Relaxed surfaces of HfGd2N3 (C2/m)

Miller indices refer to the conventional cell with roughly a = 5.9 Å, b = 10.2 Å, c = 5.9 Å, beta = 109.5°. A slab's termination, or an adsorbate's site, needn't be the most stable one. Unless it was free, the lattice is the bulk crystal's, which may come from another functional.

A (131) slab (40 Gd, 20 Hf and 60 N atoms), relaxed in r2SCAN:
120
Lattice="9.606 0 0 4.7145 14.4015 0 0 0 25.2306" pbc="T T F"
Gd 4.76 1.203 7.808
Gd 7.245 3.54 7.848
N 9.715 3.459 7.83
N 4.615 3.552 7.838
Gd 4.771 5.988 7.781
Gd 9.582 5.987 7.843
N 7.196 6.18 7.824
Gd 11.92 8.404 7.808
Gd 4.799 10.74 7.848
N 7.269 10.66 7.83
N 11.775 10.753 7.838
Gd 7.136 13.188 7.843
Gd 11.931 13.189 7.781
N 4.75 13.381 7.824
N 2.288 1.302 7.898
N 9.448 8.502 7.898
N 7.335 1.214 7.967
Hf 9.645 1.192 8.042
Hf 2.365 3.576 8.043
N 2.357 5.838 7.975
N 4.89 8.414 7.967
Hf 7.199 8.393 8.042
Hf 9.525 10.776 8.043
N 9.517 13.038 7.975
N 4.927 1.06 10.122
N 9.526 1.154 10.102
N 2.396 3.688 10.098
N 4.673 6.084 10.145
N 12.087 8.26 10.122
N 7.08 8.355 10.102
N 9.557 10.889 10.098
N 11.833 13.285 10.145
Hf 7.188 1.163 10.213
N 7.195 3.453 10.236
Gd 7.18 5.938 10.231
Hf 2.394 5.993 10.22
Hf 4.742 8.364 10.213
N 4.749 10.654 10.236
Gd 4.735 13.139 10.231
Hf 9.554 13.194 10.22
Gd 2.444 1.161 10.303
Gd 4.814 3.579 10.257
Gd 9.586 3.593 10.275
N 9.701 5.99 10.273
Gd 9.605 8.362 10.303
Gd 7.14 10.794 10.275
Gd 11.974 10.78 10.257
N 7.255 13.191 10.273
N 7.24 1.289 12.453
N 2.286 5.935 12.477
N 4.794 8.489 12.453
N 9.446 13.135 12.477
Gd 4.833 1.155 12.615
Gd 9.636 1.155 12.615
Gd 2.423 3.542 12.621
Hf 7.211 3.552 12.619
N 9.501 3.669 12.634
N 7.325 5.841 12.596
Gd 4.797 5.968 12.609
Hf 9.614 5.958 12.611
Gd 7.19 8.355 12.615
Gd 11.993 8.355 12.615
Gd 9.583 10.743 12.621
Hf 4.765 10.753 12.619
N 7.055 10.869 12.634
N 4.879 13.042 12.596
Hf 7.169 13.159 12.611
Gd 11.957 13.169 12.609
N 2.425 1.02 12.777
N 4.934 3.575 12.754
N 9.586 8.221 12.777
N 12.094 10.776 12.754
Gd 7.221 1.148 14.928
Gd 4.775 8.348 14.928
Hf 2.477 1.146 15.018
Hf 4.825 3.517 15.011
N 7.125 3.52 14.958
Gd 9.645 3.572 14.999
Gd 2.406 5.931 14.974
Gd 7.239 5.916 14.955
N 9.63 6.057 14.995
Hf 9.637 8.346 15.018
N 4.679 10.721 14.958
Hf 11.986 10.717 15.011
Gd 7.199 10.772 14.999
Gd 4.794 13.117 14.955
Gd 9.566 13.132 14.974
N 7.184 13.258 14.995
N 4.739 1.249 15.109
N 9.745 1.155 15.129
N 2.547 3.426 15.085
N 4.823 5.822 15.133
N 7.299 8.356 15.129
N 11.899 8.45 15.109
N 9.707 10.627 15.085
N 11.983 13.023 15.133
Hf 9.626 1.117 17.189
Hf 4.855 5.934 17.188
Hf 7.18 8.317 17.189
Hf 12.015 13.135 17.188
N 7.377 1.007 17.332
N 2.33 1.095 17.264
N 4.862 3.672 17.256
N 4.932 8.208 17.332
N 9.49 8.296 17.264
N 12.023 10.873 17.256
Gd 4.905 1.106 17.422
N 9.63 3.33 17.407
Gd 2.448 3.521 17.45
Gd 7.243 3.523 17.388
N 2.604 5.957 17.392
Gd 9.58 5.97 17.383
N 7.11 6.05 17.401
Gd 12.065 8.307 17.422
N 7.184 10.531 17.407
Gd 4.798 10.724 17.388
Gd 9.608 10.722 17.45
Gd 7.135 13.171 17.383
N 9.765 13.158 17.392
N 4.664 13.251 17.401

A (10-1) slab (24 Gd, 12 Hf and 36 N atoms), relaxed in r2SCAN:
72
Lattice="6.8149 0 0 0 10.1446 0 0 0 27.6126" pbc="T T F"
N 1.499 0 7.83
Gd 3.399 1.674 7.822
N 5.199 3.246 7.812
Gd 0.003 5.072 7.772
Gd 3.397 5.072 7.803
N 5.199 6.899 7.812
Gd 3.399 8.471 7.822
N 5.292 0 7.884
Hf 6.805 1.658 8.03
N 1.633 3.268 7.959
N 1.633 6.876 7.959
Hf 6.805 8.487 8.03
N 0.04 1.773 10.097
N 0.163 5.072 10.129
N 3.216 5.072 10.094
N 0.04 8.372 10.097
Hf 1.699 3.398 10.194
Gd 5.083 3.416 10.232
Hf 1.699 6.746 10.194
Gd 5.083 6.728 10.232
Gd 1.711 0 10.264
Gd 5.049 0 10.267
N 3.325 1.78 10.252
N 3.325 8.365 10.252
N 1.73 3.288 12.475
N 1.73 6.856 12.475
N 1.846 0 12.642
N 4.885 0 12.628
Hf 3.367 1.696 12.645
Gd 6.777 1.671 12.625
Gd 3.371 5.072 12.591
Gd 6.775 5.072 12.59
Hf 3.367 8.449 12.645
Gd 6.777 8.473 12.625
N 5.008 3.28 12.735
N 5.008 6.865 12.735
N 3.407 1.792 14.877
N 3.407 8.352 14.877
Gd 1.639 0 15.023
Gd 5.044 0 15.021
Gd 1.638 3.401 14.987
Hf 5.048 3.377 14.967
N 3.53 5.072 14.985
N 6.569 5.072 14.971
Gd 1.638 6.744 14.987
Hf 5.048 6.768 14.967
N 6.684 1.784 15.138
N 6.684 8.361 15.138
Gd 3.366 5.072 17.345
Gd 6.704 5.072 17.348
Gd 3.331 1.656 17.381
Hf 6.716 1.674 17.418
N 5.09 3.292 17.36
N 5.09 6.852 17.36
Gd 3.331 8.488 17.381
Hf 6.716 8.471 17.418
N 1.436 0 17.483
N 5.198 0 17.518
N 1.56 3.3 17.516
N 1.56 6.845 17.516
Hf 1.61 3.414 19.583
Hf 1.61 6.73 19.583
N 6.782 1.804 19.654
N 3.122 5.072 19.729
N 6.782 8.341 19.654
Gd 1.597 0 19.841
Gd 5.018 0 19.809
N 3.216 1.827 19.8
Gd 5.016 3.398 19.791
N 0.101 5.072 19.783
Gd 5.016 6.746 19.791
N 3.216 8.318 19.8

A (130) slab (32 Gd, 16 Hf and 48 N atoms), relaxed in r2SCAN:
96
Lattice="5.913 0 0 -0.0995 19.4598 0 0 0 26.9502" pbc="T T F"
Gd 4.603 4.773 7.668
Gd 5.543 8.015 7.702
Gd 2.38 17.713 7.71
N 1.634 0.051 8.525
N 2.814 3.895 8.526
N 4.572 9.776 8.545
N 3.78 6.822 8.561
N 5.613 13.52 8.626
N 0.691 16.721 8.656
Gd 1.036 2.323 8.944
Gd 3.97 12.066 9.007
Hf 1.957 5.611 9.32
Hf 4.98 15.259 9.313
Hf 2.944 8.832 9.421
Hf 5.802 18.58 9.423
N 3.807 17.421 9.553
N 0.982 7.687 9.658
N 0.059 4.468 9.857
N 5.065 1.052 10.047
N 2.086 10.749 10.026
N 3.113 14.188 10.032
Gd 1.031 12.928 10.364
Gd 3.97 3.191 10.501
Gd 2.969 0.044 10.552
Gd 4.911 6.467 10.65
Gd -0.008 9.752 10.558
Gd 1.964 16.15 10.571
N 2.769 5.253 11.246
N 5.778 14.984 11.224
N 1.824 2.12 11.313
N 3.806 8.648 11.291
N 4.77 11.827 11.304
N 0.791 18.39 11.287
Hf 0.004 0.92 12.048
Hf 0.953 4.099 12.01
Hf 2.921 10.637 12.046
Hf 3.897 13.806 12.021
Gd 1.89 7.363 12.094
Gd 4.828 17.089 12.114
N 2.077 12.636 12.628
N 5.047 2.909 12.66
N 1.061 9.493 12.836
N 2.991 15.788 12.83
N 3.962 19.212 12.82
N 0.042 6.062 12.856
Gd 2.955 1.774 13.474
Gd 3.895 5.012 13.479
Gd 4.87 8.236 13.495
Gd -0.026 11.507 13.455
Gd 0.949 14.73 13.471
Gd 1.889 17.969 13.477
N 0.882 0.531 14.131
N 1.852 3.955 14.12
N 3.782 10.25 14.115
N 4.802 13.68 14.094
N 2.766 7.107 14.322
N 5.709 16.834 14.29
Gd 0.016 2.654 14.836
Hf 0.946 5.937 14.929
Hf 1.923 9.105 14.904
Gd 2.954 12.38 14.856
Hf 3.891 15.643 14.94
Hf 4.84 18.823 14.902
N 0.074 7.916 15.646
N 3.02 17.622 15.637
N 4.052 1.352 15.663
N 4.979 4.758 15.726
N 1.037 11.094 15.659
N 2.075 14.489 15.704
Gd -0.068 13.275 16.3
Gd 1.974 0.239 16.398
Gd 2.88 3.593 16.379
Gd 4.852 9.99 16.392
Gd 0.874 16.552 16.45
Gd 3.812 6.814 16.586
N 1.731 5.554 16.918
N 2.757 8.993 16.924
N 5.692 18.691 16.903
N 4.785 15.275 17.094
N 3.861 12.055 17.292
N 1.037 2.321 17.398
Hf 4.955 1.162 17.527
Hf 1.9 10.911 17.529
Hf 5.776 4.483 17.637
Hf 2.887 14.131 17.63
Gd 0.874 7.676 17.943
Gd 3.808 17.419 18.006
N 4.152 3.022 18.294
N 5.144 6.222 18.324
N 3.31 0.232 18.425
N 0.272 9.966 18.405
N 1.063 12.92 18.39
N 2.029 15.847 18.424
Gd 2.464 2.029 19.241
Gd 5.214 11.727 19.248
Gd 0.24 14.97 19.282

A (001) slab (16 Gd, 8 Hf and 24 N atoms), relaxed in r2SCAN:
48
Lattice="5.8648 0 0 0 10.1446 0 0 0 26.5417" pbc="T T F"
Gd 0.927 3.287 7.875
Gd 3.952 5.072 7.888
Gd 0.927 6.858 7.875
N 2.033 5.072 9.143
N 4.859 3.385 9.212
N 4.859 6.759 9.212
N 1.77 1.983 9.353
N 1.77 8.162 9.353
N 5.027 0 9.462
Gd 2.837 0 10.019
Hf 5.764 1.62 10.423
Hf 5.764 8.525 10.423
Hf 2.936 3.359 10.536
Hf 2.936 6.785 10.536
Gd 0.031 5.072 10.591
N 0.894 0 11.727
N 3.915 1.811 11.718
N 3.915 8.333 11.718
N 3.809 5.072 11.788
N 1.068 3.368 11.877
N 1.068 6.777 11.877
Gd 4.825 0 13.188
Gd 1.93 1.668 13.208
Gd 1.93 8.477 13.208
Gd 4.913 3.404 13.334
Gd 4.913 6.741 13.334
Gd 2.018 5.072 13.354
N 5.776 1.705 14.665
N 5.776 8.44 14.665
N 3.035 0 14.755
N 2.928 3.261 14.824
N 0.085 5.072 14.815
N 2.928 6.883 14.824
Gd 0.947 0 15.951
Hf 3.907 1.713 16.005
Hf 3.907 8.432 16.005
Hf 1.079 3.453 16.118
Hf 1.079 6.692 16.118
Gd 4.006 5.072 16.522
N 1.816 5.072 17.08
N 5.073 3.09 17.189
N 5.073 7.055 17.189
N 1.985 1.686 17.33
N 1.985 8.458 17.33
N 4.811 0 17.399
Gd 2.892 0 18.654
Gd 0.052 1.784 18.666
Gd 0.052 8.36 18.666

A (11-1) slab (24 Gd, 12 Hf and 36 N atoms), relaxed in r2SCAN:
72
Lattice="6.8149 0 0 -3.3659 11.2241 0 0 0 28.4028" pbc="T T F"
Gd 1.715 1.405 7.706
Gd 3.536 6.992 7.701
N 2.051 8.378 8.538
N 3.327 2.695 8.586
N 0.028 2.658 8.694
N -1.829 8.266 8.739
Gd 0.069 9.564 8.901
Gd 1.681 4.252 9.097
Hf 5.143 3.882 9.236
Hf 3.448 9.669 9.412
N 1.542 0.111 9.67
N 3.617 5.68 9.696
N -0.22 5.545 9.9
N 1.949 11.157 9.967
Hf -0.005 1.486 10.523
Gd 3.422 1.454 10.516
Hf -1.62 7.063 10.523
Gd 1.685 7.122 10.574
N 5.151 3.015 11.109
N 3.461 8.671 11.242
N -0.039 8.546 11.291
N 1.656 2.931 11.391
Gd 0.004 4.57 12.05
Gd 3.381 4.593 12.034
Gd -1.647 10.188 12.068
Gd 1.684 10.203 12.076
N 0.055 0.633 12.702
N -1.643 6.244 12.689
N 3.319 0.539 12.897
N 1.639 6.149 12.889
Hf 1.686 2.025 13.429
Gd 5.083 2.039 13.482
Hf -0.004 7.619 13.489
Gd 3.415 7.654 13.484
N 0.156 3.556 14.202
N 3.213 3.564 14.191
N -1.53 9.162 14.211
N 1.527 9.17 14.2
Hf 1.687 5.107 14.913
Gd 5.083 5.072 14.919
Gd 3.415 10.687 14.92
Hf -0.003 10.701 14.974
N 1.73 0.963 15.505
N 0.044 6.577 15.514
N 4.993 0.869 15.701
N 3.326 6.481 15.714
Gd -0.001 2.523 16.326
Gd 3.33 2.538 16.334
Gd -1.698 8.134 16.369
Gd 1.68 8.156 16.352
N 0.027 9.795 17.012
N 1.722 4.18 17.112
N 5.037 4.055 17.161
N 3.346 9.711 17.295
Gd -0.002 5.604 17.828
Gd 1.627 0.048 17.887
Hf 5.053 0.016 17.88
Hf 3.303 5.663 17.879
N -0.266 1.569 18.435
N 1.903 7.181 18.502
N 3.506 1.392 18.733
N -1.934 7.045 18.707
Hf 5.05 3.057 18.99
Hf 3.354 8.843 19.167
Gd 0.002 8.474 19.305
Gd 1.614 3.162 19.5
N 3.512 4.46 19.663
N 1.655 10.068 19.709
N -1.644 10.031 19.817
N -0.368 4.348 19.865
Gd 3.334 0.097 20.696
Gd 4.963 5.734 20.702
